Relaxed crystal structures

YAg7Al5 (Imm2), relaxed in r2SCAN:
{"group": "Imm2", "cell": {"a": 5.354, "b": 9.263, "c": 9.129}, "sites": [["Y", "2a", 0, 0, 0], ["Ag", "2a", 0, 0, 0.3362], ["Ag", "2a", 0, 0, 0.6521], ["Ag", "2b", 0, 0.5, 0.2781], ["Ag", "4d", 0, 0.2939, 0.5061], ["Ag", "4d", 0, 0.3446, 0.9951], ["Al", "2b", 0, 0.5, 0.7237], ["Al", "8e", 0.2488, 0.2547, 0.252]]}

SrAg2Al3 (P6/mmm), relaxed in r2SCAN:
{"group": "P6/mmm", "cell": {"a": 5.63, "c": 4.41}, "sites": [["Sr", "1a", 0, 0, 0], ["Ag", "2c", "1/3", "2/3", 0], ["Al", "3g", 0.5, 0, 0.5]]}

SrAg4Al6 (P-6m2), relaxed in r2SCAN:
{"group": "P-6m2", "cell": {"a": 7.466, "c": 4.277}, "sites": [["Sr", "1a", 0, 0, 0], ["Ag", "1c", "1/3", "2/3", 0], ["Ag", "3k", 0.7972, 0.2028, 0.5], ["Al", "3j", 0.5369, 0.4631, 0], ["Al", "3k", 0.2054, 0.7946, 0.5]]}

Y2Ag5Al5 (Pmmm), relaxed in r2SCAN:
{"group": "Pmmm", "cell": {"a": 4.4, "b": 5.41, "c": 9.483}, "sites": [["Y", "1a", 0, 0, 0], ["Y", "1g", 0, 0.5, 0.5], ["Ag", "1d", 0.5, 0, 0.5], ["Ag", "2q", 0, 0, 0.3211], ["Ag", "2r", 0, 0.5, 0.1659], ["Al", "1f", 0.5, 0.5, 0], ["Al", "4v", 0.5, 0.2518, 0.2552]]}

YAg2Al3 (P6/mmm), relaxed in r2SCAN:
{"group": "P6/mmm", "cell": {"a": 5.453, "c": 4.343}, "sites": [["Y", "1a", 0, 0, 0], ["Ag", "2c", "1/3", "2/3", 0], ["Al", "3g", 0.5, 0, 0.5]]}

La2Ag5Al5 (Pmmm), relaxed in PBEsol:
{"group": "Pmmm", "cell": {"a": 4.396, "b": 5.503, "c": 9.676}, "sites": [["La", "1a", 0, 0, 0], ["La", "1g", 0, 0.5, 0.5], ["Ag", "1d", 0.5, 0, 0.5], ["Ag", "2q", 0, 0, 0.3221], ["Ag", "2r", 0, 0.5, 0.1666], ["Al", "1f", 0.5, 0.5, 0], ["Al", "4v", 0.5, 0.2521, 0.2559]]}
